Relaxed point defects in SSr3Te2 (P-3m1)

Each is one defect in a periodic cell, named by the atoms that it adds and removes. Nearby atoms may have rearranged, and its site needn't be the most stable one. Unless it was free, the lattice is the bulk crystal's, which may come from another functional.

Te in place of one Sr atom (S9Sr26Te19, charge -3, atomic moments summing to 0.6 μB), relaxed in r2SCAN+rVV10:
54
Lattice="-13.6506 0 0 -6.8253 -11.8217 0 -6.8253 3.9406 11.2143" pbc="T T T"
S -13.63 -7.869 0.006
S -11.371 -3.962 0.008
S -15.91 -3.947 0.021
S -6.81 -3.943 0.036
S -9.08 -0.01 0.04
S -4.543 -0.012 0.03
Te -7.196 -9.019 0.714
Sr -13.633 -5.261 1.641
Sr -15.927 -9.168 1.655
Sr -11.273 -9.184 1.651
Sr -4.555 -5.365 1.665
Sr -9.062 -5.346 1.656
Sr -11.4 -1.321 1.655
Sr -6.811 -1.326 1.667
Sr -2.18 -1.241 1.66
Te -18.216 -10.495 3.605
Te -13.63 -10.506 3.628
Te -9.1 -2.652 3.631
Te -4.522 -2.643 3.624
Te -15.885 -6.562 3.681
Te -11.38 -6.566 3.673
Te -6.817 -6.534 3.748
Te -13.639 -2.658 3.681
Te -2.317 1.288 3.756
Sr -22.72 -7.898 5.617
Sr -18.223 -7.907 5.581
Sr -13.632 -7.911 5.647
Sr -20.476 -3.981 5.618
Sr -15.932 -3.934 5.645
Sr -18.166 0.014 5.629
Sr -13.639 0.043 5.576
Sr -9.174 0.038 5.554
Sr -11.353 -3.943 5.652
Te -6.868 -1.296 7.432
Te -13.647 -5.269 7.54
Te -22.781 -5.292 7.642
Te -18.185 -5.286 7.614
Te -15.88 -1.307 7.617
Te -11.405 -1.307 7.613
Te -9.114 2.638 7.607
Te -18.178 2.667 7.641
Te -13.636 2.621 7.654
Sr -22.655 -2.573 9.508
Sr -18.34 -2.537 9.451
Sr -20.469 1.2 9.501
Sr -20.476 -6.546 9.617
Sr -15.937 1.308 9.621
Sr -11.347 1.297 9.624
Sr -15.82 -6.522 9.711
Sr -13.639 -2.766 9.731
Sr -25.231 -6.451 9.849
S -24.583 -3.759 11.141
S -16.413 -3.65 11.075
S -20.402 3.452 11.134

Sr in place of one S atom (S8Sr28Te18, charge +2), loosely relaxed in r2SCAN+rVV10:
54
Lattice="-13.6506 0 0 -6.8253 -11.8217 0 -6.8253 3.9406 11.2143" pbc="T T T"
S -15.86 -11.783 0.027
S -11.441 -11.783 0.027
S -13.65 -7.878 0.021
S -18.141 -7.843 0.032
S -9.159 -7.843 0.032
S -15.924 -4.014 0.032
S -11.377 -4.013 0.032
S -6.826 -3.94 0.05
Sr -15.891 -9.18 1.74
Sr -11.409 -9.18 1.74
Sr -6.825 -9.175 1.657
Sr -13.65 -5.298 1.743
Sr -9.112 -5.26 1.672
Sr -4.538 -5.261 1.671
Sr -11.364 -1.324 1.659
Sr -6.825 -1.301 1.669
Sr -2.285 -1.324 1.658
Te -18.212 -10.514 3.637
Te -9.089 -10.514 3.637
Te -6.825 -6.622 3.595
Te -13.65 -2.615 3.638
Te -9.143 -2.599 3.594
Te -4.507 -2.6 3.593
Te -15.943 -6.557 3.706
Te -11.357 -6.557 3.706
Te -6.825 1.292 3.707
Sr -6.825 -3.942 5.376
Sr -22.722 -7.909 5.615
Sr -18.23 -7.909 5.615
Sr -13.651 -7.881 5.556
Sr -15.914 -3.9 5.613
Sr -11.387 -3.901 5.614
Sr -18.16 -0.011 5.612
Sr -13.65 0.002 5.631
Sr -9.141 -0.01 5.613
Te -22.614 -5.174 7.439
Te -18.338 -5.174 7.439
Te -20.476 -1.476 7.439
Te -15.917 -1.308 7.629
Te -11.383 -1.308 7.629
Te -13.651 2.617 7.628
Te -13.651 -5.283 7.733
Te -18.223 2.638 7.723
Te -9.079 2.64 7.726
Sr -13.65 -7.885 9.466
Sr -20.476 -6.556 9.582
Sr -24.502 -6.254 9.566
Sr -16.449 -6.254 9.565
Sr -22.746 -2.631 9.586
Sr -18.206 -2.631 9.586
Sr -13.651 -2.576 9.64
Sr -20.476 0.699 9.567
Sr -15.888 1.297 9.642
Sr -11.413 1.297 9.642

Sr in place of one S atom (S8Sr28Te18, charge +4), loosely relaxed in r2SCAN+rVV10:
54
Lattice="-13.6506 0 0 -6.8253 -11.8217 0 -6.8253 3.9406 11.2143" pbc="T T T"
S -15.904 -11.802 0.028
S -11.397 -11.802 0.028
S -18.179 -7.876 0.031
S -9.122 -7.876 0.031
S -15.919 -3.964 0.033
S -11.382 -3.964 0.033
S -6.826 -3.94 0.066
Sr -15.876 -9.169 1.732
Sr -11.425 -9.169 1.732
Sr -13.651 -5.312 1.733
Sr -9.109 -5.262 1.674
Sr -4.541 -5.263 1.673
Sr -11.164 -1.432 1.746
Sr -2.486 -1.432 1.745
Sr -6.826 -1.304 1.673
Sr -6.825 -8.954 1.75
Te -18.248 -10.536 3.535
Te -9.053 -10.537 3.535
Te -13.65 -2.569 3.528
Te -15.947 -6.555 3.707
Te -11.354 -6.556 3.707
Te -6.825 -6.551 3.654
Te -9.089 -2.64 3.656
Te -4.562 -2.64 3.655
Te -6.826 1.288 3.71
Sr -6.825 -3.943 5.434
Sr -13.651 -7.878 5.534
Sr -22.724 -7.919 5.598
Sr -18.227 -7.92 5.598
Sr -15.898 -3.897 5.601
Sr -11.403 -3.898 5.602
Sr -18.152 -0.002 5.601
Sr -13.65 0.001 5.607
Sr -9.15 -0.003 5.602
Te -22.613 -5.17 7.416
Te -18.337 -5.17 7.416
Te -20.476 -1.476 7.418
Te -15.918 -1.308 7.606
Te -11.383 -1.308 7.606
Te -13.65 2.624 7.602
Te -13.65 -5.333 7.817
Te -18.26 2.667 7.813
Te -9.04 2.666 7.815
Sr -13.648 -7.881 9.516
Sr -24.446 -6.229 9.519
Sr -16.503 -6.229 9.521
Sr -20.476 0.643 9.524
Sr -20.476 -6.563 9.571
Sr -22.754 -2.627 9.574
Sr -18.198 -2.626 9.574
Sr -13.65 -2.548 9.627
Sr -15.856 1.277 9.626
Sr -11.446 1.276 9.627
S -20.476 -3.938 11.207

Sr in place of one S atom (S8Sr28Te18, charge -2), loosely relaxed in r2SCAN+rVV10:
54
Lattice="-13.6506 0 0 -6.8253 -11.8217 0 -6.8253 3.9406 11.2143" pbc="T T T"
S -15.843 -11.777 0.049
S -11.459 -11.779 0.048
S -13.649 -7.875 0.025
S -18.116 -7.783 0.044
S -9.185 -7.788 0.041
S -15.939 -4.073 0.041
S -11.365 -4.071 0.041
S -6.825 -3.932 0.027
Sr -6.819 -9.149 1.57
Sr -11.391 -1.331 1.592
Sr -2.262 -1.332 1.592
Sr -15.907 -9.164 1.706
Sr -11.396 -9.165 1.711
Sr -13.652 -5.293 1.699
Sr -9.113 -5.243 1.659
Sr -4.534 -5.242 1.661
Sr -6.823 -1.301 1.661
Te -18.226 -10.517 3.624
Te -9.075 -10.515 3.623
Te -6.825 -6.629 3.6
Te -9.142 -2.594 3.599
Te -4.506 -2.592 3.603
Te -13.65 -10.508 3.677
Te -15.933 -6.548 3.703
Te -11.368 -6.547 3.701
Te -13.651 -2.629 3.65
Sr -6.823 -3.947 5.433
Sr -22.742 -7.914 5.626
Sr -18.209 -7.915 5.627
Sr -13.647 -7.885 5.588
Sr -15.913 -3.917 5.642
Sr -11.387 -3.916 5.642
Sr -18.17 0.005 5.61
Sr -13.651 0.006 5.624
Sr -9.132 0.003 5.611
Te -22.64 -5.209 7.475
Te -18.309 -5.211 7.48
Te -20.477 -1.434 7.46
Te -15.909 -1.301 7.628
Te -11.394 -1.302 7.627
Te -13.651 2.611 7.636
Te -13.651 -5.283 7.712
Te -18.215 2.629 7.657
Te -9.081 2.631 7.654
Sr -13.644 -7.934 9.559
Sr -20.479 -6.55 9.592
Sr -24.623 -6.301 9.6
Sr -16.328 -6.299 9.609
Sr -22.741 -2.65 9.581
Sr -18.215 -2.646 9.581
Sr -13.649 -2.624 9.647
Sr -20.482 0.79 9.611
Sr -15.953 1.325 9.646
Sr -11.347 1.325 9.646

Sr in place of one S atom (S8Sr28Te18, charge +3, atomic moments summing to 0.2 μB), loosely relaxed in r2SCAN+rVV10:
54
Lattice="-13.6506 0 0 -6.8253 -11.8217 0 -6.8253 3.9406 11.2143" pbc="T T T"
S -15.887 -11.791 0.03
S -11.414 -11.791 0.031
S -18.159 -7.864 0.033
S -13.65 -7.879 0.016
S -9.141 -7.865 0.034
S -15.917 -3.985 0.034
S -11.384 -3.984 0.034
S -6.825 -3.939 0.058
Sr -15.884 -9.175 1.74
Sr -11.417 -9.175 1.74
Sr -6.825 -9.091 1.695
Sr -13.65 -5.303 1.741
Sr -9.112 -5.261 1.67
Sr -4.538 -5.261 1.67
Sr -11.286 -1.367 1.695
Sr -2.363 -1.366 1.695
Sr -6.825 -1.302 1.67
Te -18.224 -10.522 3.603
Te -9.077 -10.522 3.603
Te -6.825 -6.59 3.613
Te -13.65 -2.599 3.601
Te -9.12 -2.616 3.613
Te -4.53 -2.616 3.613
Te -15.946 -6.556 3.705
Te -11.355 -6.556 3.705
Te -6.825 1.288 3.705
Sr -6.825 -3.941 5.404
Sr -13.651 -7.881 5.525
Sr -22.718 -7.908 5.609
Sr -18.234 -7.908 5.609
Sr -15.916 -3.897 5.607
Sr -11.385 -3.897 5.607
Sr -18.16 -0.014 5.608
Sr -13.65 0.001 5.63
Sr -9.141 -0.015 5.608
Te -22.614 -5.17 7.438
Te -18.337 -5.17 7.438
Te -20.475 -1.478 7.438
Te -15.921 -1.31 7.627
Te -11.38 -1.31 7.627
Te -13.65 2.621 7.625
Te -13.651 -5.29 7.762
Te -18.23 2.645 7.755
Te -9.072 2.645 7.756
Sr -13.65 -7.886 9.418
Sr -24.48 -6.246 9.548
Sr -16.471 -6.246 9.548
Sr -20.476 0.675 9.548
Sr -20.476 -6.555 9.582
Sr -22.744 -2.63 9.586
Sr -18.207 -2.63 9.586
Sr -13.651 -2.563 9.639
Sr -15.874 1.288 9.639
Sr -11.427 1.288 9.639

Sr in place of one S atom (S8Sr28Te18, charge +1, atomic moments summing to 0.3 μB), relaxed in r2SCAN+rVV10:
54
Lattice="-13.6506 0 0 -6.8253 -11.8217 0 -6.8253 3.9406 11.2143" pbc="T T T"
S -15.871 -11.778 0.023
S -11.432 -11.778 0.023
S -13.65 -7.883 0.021
S -18.095 -7.785 0.045
S -9.205 -7.786 0.044
S -15.944 -4.056 0.032
S -11.358 -4.051 0.031
S -6.825 -3.94 0.044
Sr -6.824 -9.164 1.588
Sr -11.399 -1.352 1.635
Sr -2.25 -1.353 1.632
Sr -15.895 -9.174 1.735
Sr -11.405 -9.175 1.734
Sr -13.651 -5.296 1.732
Sr -9.111 -5.254 1.68
Sr -4.539 -5.254 1.679
Sr -6.825 -1.3 1.668
Te -18.217 -10.517 3.624
Te -9.083 -10.518 3.623
Te -6.825 -6.624 3.602
Te -9.147 -2.592 3.599
Te -4.504 -2.593 3.598
Te -15.938 -6.561 3.706
Te -11.363 -6.561 3.706
Te -13.65 -2.634 3.66
Te -6.825 1.3 3.703
Sr -6.825 -3.944 5.389
Sr -22.727 -7.913 5.616
Sr -18.224 -7.911 5.616
Sr -13.65 -7.879 5.577
Sr -15.913 -3.912 5.623
Sr -11.388 -3.913 5.624
Sr -18.159 -0.005 5.614
Sr -13.65 0.001 5.621
Sr -9.142 -0.004 5.615
Te -20.476 -1.467 7.436
Te -22.621 -5.181 7.452
Te -18.33 -5.181 7.453
Te -15.912 -1.309 7.627
Te -11.389 -1.309 7.627
Te -13.65 2.613 7.628
Te -13.653 -5.287 7.683
Te -18.213 2.644 7.713
Te -9.087 2.645 7.713
Sr -13.648 -7.914 9.523
Sr -20.476 -6.556 9.579
Sr -24.569 -6.221 9.592
Sr -16.383 -6.225 9.59
Sr -22.737 -2.629 9.577
Sr -18.215 -2.628 9.577
Sr -13.65 -2.623 9.644
Sr -20.477 0.719 9.593
Sr -15.901 1.299 9.641
Sr -11.399 1.298 9.641

Sr in place of one Te atom (S9Sr28Te17, charge +2), loosely relaxed in r2SCAN+rVV10:
54
Lattice="-13.6506 0 0 -6.8253 -11.8217 0 -6.8253 3.9406 11.2143" pbc="T T T"
S -15.966 -11.792 0.007
S -11.336 -11.792 0.007
S -6.826 -11.798 0.001
S -15.806 -4.01 0.075
S -11.494 -4.008 0.074
Sr -15.93 -9.172 1.622
Sr -11.371 -9.172 1.621
Sr -6.825 -9.142 1.6
Sr -13.65 -5.426 1.625
Sr -6.825 -1.249 1.618
Sr -9.142 -5.275 1.675
Sr -4.51 -5.276 1.676
Sr -11.423 -1.263 1.676
Sr -2.228 -1.264 1.676
Te -13.651 -2.84 3.512
Te -18.207 -10.455 3.612
Te -13.651 -10.46 3.6
Te -9.094 -10.454 3.612
Te -6.826 -6.52 3.586
Te -9.108 -2.592 3.583
Te -4.543 -2.593 3.583
Te -15.943 -6.583 3.661
Te -11.358 -6.584 3.661
Sr -13.65 -0.277 5.117
Sr -13.652 -7.861 5.626
Sr -18.239 -7.826 5.594
Sr -9.063 -7.826 5.596
Sr -15.957 -3.931 5.61
Sr -11.345 -3.931 5.611
Sr -6.826 -3.896 5.58
Sr -9.076 0.051 5.57
Sr -4.575 0.05 5.569
Te -22.742 -5.227 7.578
Te -18.21 -5.227 7.576
Te -13.652 -5.191 7.575
Te -20.476 -1.277 7.569
Te -15.847 -1.113 7.562
Te -11.453 -1.115 7.564
Te -18.162 2.655 7.599
Te -9.143 2.655 7.6
Sr -13.647 1.341 8.005
Sr -22.744 -2.623 9.535
Sr -18.206 -2.623 9.534
Sr -25.037 -6.514 9.564
Sr -20.476 -6.544 9.556
Sr -15.917 -6.515 9.564
Sr -13.65 -2.608 9.575
Sr -20.477 1.328 9.576
Sr -16.341 1.335 9.895
Sr -10.96 1.333 9.901
S -13.651 0.212 10.94
S -20.476 -3.985 11.153
S -15.927 -3.875 11.191
S -11.374 -3.875 11.191

Sr in place of one Te atom (S9Sr28Te17, charge +4), loosely relaxed in r2SCAN+rVV10:
54
Lattice="-13.6506 0 0 -6.8253 -11.8217 0 -6.8253 3.9406 11.2143" pbc="T T T"
S -6.825 -3.913 0.025
S -9.079 -0.015 0.028
S -4.573 -0.015 0.03
S -18.211 -7.885 0.073
S -9.092 -7.887 0.071
S -13.653 0.005 0.075
Sr -13.647 -5.261 1.327
Sr -6.826 -9.198 1.609
Sr -15.922 -9.2 1.676
Sr -11.379 -9.2 1.678
Sr -9.099 -5.251 1.675
Sr -4.552 -5.251 1.677
Sr -11.372 -1.322 1.676
Sr -6.827 -1.318 1.728
Sr -2.28 -1.321 1.68
Te -15.712 -6.447 3.444
Te -13.651 -2.887 3.45
Te -11.585 -6.448 3.45
Te -13.651 -10.495 3.677
Te -9.116 -2.636 3.683
Te -4.538 -2.636 3.682
Te -22.646 -10.452 3.882
Te -18.301 -10.455 3.872
Te -20.474 -6.697 3.881
Sr -17.639 -7.559 5.416
Sr -9.653 -7.56 5.424
Sr -13.653 -0.656 5.42
Sr -13.651 -7.889 5.646
Sr -15.937 -3.941 5.65
Sr -20.476 -3.895 5.682
Sr -11.368 -3.939 5.653
Sr -18.245 -0.026 5.683
Sr -9.058 -0.025 5.683
Sr -20.464 -9.205 5.871
Te -22.7 -5.356 7.634
Te -18.254 -5.361 7.631
Te -13.653 -5.252 7.609
Te -15.865 -1.217 7.628
Te -11.439 -1.212 7.629
Te -18.093 2.631 7.628
Te -9.213 2.632 7.627
Te -20.477 -1.315 7.697
Sr -25.041 -6.562 9.632
Sr -15.915 -6.564 9.631
Sr -22.799 -2.651 9.584
Sr -18.155 -2.656 9.581
Sr -13.651 -2.638 9.63
Sr -20.478 1.367 9.586
Sr -20.477 -6.463 9.768
Sr -16.02 1.262 9.766
Sr -11.281 1.263 9.769
S -20.474 -3.986 11.207
S -18.163 0.016 11.207
S -9.137 0.019 11.209

Sr in place of one Te atom (S9Sr28Te17, charge +3, atomic moments summing to 0.2 μB), loosely relaxed in r2SCAN+rVV10:
54
Lattice="-13.6506 0 0 -6.8253 -11.8217 0 -6.8253 3.9406 11.2143" pbc="T T T"
S -6.826 -11.798 0
S -15.794 -4.013 0.083
S -11.507 -4.013 0.082
Sr -15.934 -9.172 1.626
Sr -11.367 -9.171 1.626
Sr -6.825 -9.138 1.599
Sr -13.651 -5.43 1.62
Sr -6.825 -1.236 1.632
Sr -9.167 -5.278 1.687
Sr -4.483 -5.279 1.687
Sr -11.424 -1.256 1.678
Sr -2.227 -1.256 1.679
Te -13.651 -2.848 3.508
Te -13.65 -10.45 3.595
Te -18.219 -10.447 3.635
Te -9.082 -10.447 3.635
Te -6.825 -6.518 3.593
Te -9.111 -2.59 3.576
Te -4.54 -2.59 3.576
Te -15.927 -6.584 3.654
Te -11.374 -6.584 3.654
Sr -13.651 -0.292 5.104
Sr -13.651 -7.863 5.627
Sr -18.204 -7.802 5.564
Sr -9.098 -7.802 5.564
Sr -15.965 -3.942 5.601
Sr -11.337 -3.942 5.601
Sr -6.826 -3.882 5.573
Sr -9.061 0.049 5.559
Sr -4.59 0.049 5.559
Te -22.726 -5.243 7.576
Te -18.226 -5.242 7.575
Te -13.651 -5.19 7.567
Te -20.476 -1.273 7.572
Te -15.853 -1.106 7.56
Te -11.449 -1.106 7.56
Te -18.138 2.658 7.59
Te -9.165 2.658 7.591
Sr -13.651 1.145 8.108
Sr -22.733 -2.626 9.538
Sr -18.218 -2.626 9.538
Sr -25.038 -6.507 9.561
Sr -20.476 -6.494 9.584
Sr -15.915 -6.507 9.561
Sr -13.651 -2.651 9.59
Sr -20.476 1.332 9.572
Sr -16.391 1.349 9.918
Sr -10.911 1.348 9.919
S -13.651 0.281 10.888
S -22.77 -7.847 11.194
S -18.182 -7.847 11.194
S -20.476 -3.982 11.157
S -15.931 -3.87 11.19
S -11.371 -3.87 11.19

One Sr vacancy (S24Sr71Te48, charge -2), relaxed in r2SCAN+rVV10:
143
Lattice="6.8253 11.8217 -11.2143 6.8253 11.8217 11.2143 13.6506 -7.8812 -11.2143" pbc="T T T"
Te 18.191 5.246 -18.803
Sr 20.476 3.974 -16.886
Sr 18.236 7.859 -16.885
Sr 22.721 7.861 -16.884
Sr 18.194 -0.004 -16.811
Sr 15.951 3.947 -16.844
Sr 13.657 7.876 -16.816
Te 15.91 -1.32 -14.834
Te 13.659 2.625 -14.837
Te 18.209 2.623 -14.839
Te 15.933 6.569 -14.837
Te 20.476 6.563 -14.831
Te 18.199 10.497 -14.836
Te 22.754 10.502 -14.835
Sr 13.659 5.246 -12.856
Sr 18.204 5.247 -12.864
Sr 15.929 9.19 -12.855
Sr 20.48 9.19 -12.863
Sr 15.932 1.291 -12.847
Sr 11.359 9.204 -12.838
Sr 22.771 13.14 -12.846
Sr 13.654 -2.715 -12.728
S 13.653 -0.004 -11.207
S 11.381 3.93 -11.214
S 15.93 3.939 -11.213
S 9.114 7.838 -11.216
S 13.655 7.873 -11.214
S 18.203 7.877 -11.209
S 11.38 11.817 -11.202
S 15.932 11.819 -11.214
S 20.477 11.816 -11.212
Sr 11.389 -1.394 -9.572
Sr 15.918 -1.388 -9.572
Sr 9.102 2.61 -9.579
Sr 13.656 2.602 -9.574
Sr 18.203 2.617 -9.574
Sr 11.375 6.56 -9.574
Sr 15.928 6.561 -9.573
Sr 20.477 6.564 -9.572
Sr 9.045 10.547 -9.569
Sr 13.646 10.509 -9.577
Sr 18.206 10.506 -9.573
Sr 22.759 10.508 -9.575
Sr 15.93 14.45 -9.575
Sr 20.498 14.454 -9.573
Sr 25.085 14.489 -9.57
Te 9.078 -2.618 -7.569
Te 13.655 -2.618 -7.587
Te 11.371 1.306 -7.596
Te 15.937 1.306 -7.596
Te 9.099 5.239 -7.585
Te 13.655 5.239 -7.593
Te 18.206 5.252 -7.588
Te 6.826 9.163 -7.568
Te 11.384 9.186 -7.601
Te 15.93 9.191 -7.59
Te 20.48 9.187 -7.588
Te 9.101 13.132 -7.598
Te 13.663 13.131 -7.601
Te 18.214 13.135 -7.594
Te 22.76 13.123 -7.596
Te 20.475 17.082 -7.593
Sr 9.107 -0.006 -5.602
Sr 13.654 -0.029 -5.628
Sr 18.198 0.004 -5.595
Sr 6.819 3.929 -5.596
Sr 11.381 3.927 -5.608
Sr 15.931 3.928 -5.603
Sr 9.12 7.886 -5.617
Sr 13.659 7.872 -5.608
Sr 18.205 7.876 -5.592
Sr 11.342 11.839 -5.648
Sr 15.937 11.817 -5.607
Sr 20.486 11.82 -5.603
Sr 13.653 15.74 -5.616
Sr 18.211 15.759 -5.607
Te 13.621 10.525 -3.658
Te 6.825 -1.316 -3.615
Te 4.54 2.609 -3.62
Te 9.1 2.621 -3.619
Te 13.653 2.617 -3.623
Te 18.199 2.641 -3.62
Te 15.941 6.547 -3.629
Te 6.859 6.577 -3.644
Te 11.389 6.561 -3.629
Te 20.48 6.563 -3.612
Te 9.095 10.509 -3.634
Te 18.226 10.5 -3.63
Te 15.934 14.44 -3.626
Te 11.37 14.451 -3.634
Te 13.658 18.353 -3.643
Te 18.206 18.389 -3.621
Sr 4.588 5.271 -1.663
Sr 11.366 9.194 -1.652
Sr 15.893 9.212 -1.678
Sr 9.105 13.13 -1.653
Sr 13.644 13.141 -1.651
Sr 13.654 20.973 -1.662
Sr 6.806 1.32 -1.625
Sr 11.384 1.307 -1.641
Sr 9.116 5.253 -1.641
Sr 13.677 5.256 -1.635
Sr 6.833 9.202 -1.649
Sr 18.21 13.107 -1.634
Sr 11.371 17.062 -1.648
Sr 15.934 17.06 -1.641
Sr 2.204 1.353 -1.508
Sr 18.277 5.293 -1.513
S 2.458 4.041 -0.098
S 18.02 7.983 -0.105
S 13.653 23.432 -0.097
S 6.867 3.947 -0.002
S 11.386 3.938 0
S 15.928 3.938 0.008
S 4.582 7.903 -0.002
S 9.101 7.879 0.001
S 13.62 7.888 -0.01
S 6.832 11.823 0.006
S 11.377 11.818 -0.002
S 15.903 11.84 -0.009
S 9.1 15.752 0.006
S 13.651 15.76 0.002
S 11.371 19.662 -0.002
Sr 4.487 2.652 1.646
Sr 6.822 6.562 1.641
Sr 11.387 6.572 1.636
Sr 15.996 6.592 1.642
Sr 9.105 10.506 1.638
Sr 13.66 10.5 1.632
Sr 11.378 14.442 1.638
Sr 13.652 18.392 1.641
Te 4.574 5.266 3.645
Te 9.108 5.257 3.629
Te 6.834 9.197 3.632
Te 11.378 9.196 3.627
Te 9.099 13.133 3.63
Te 13.65 13.127 3.627
Te 11.377 17.064 3.629
Sr 9.105 7.887 5.618
Sr 6.826 11.819 5.629
Sr 11.375 11.82 5.619
Sr 9.102 15.76 5.628
Te 9.11 10.522 7.594
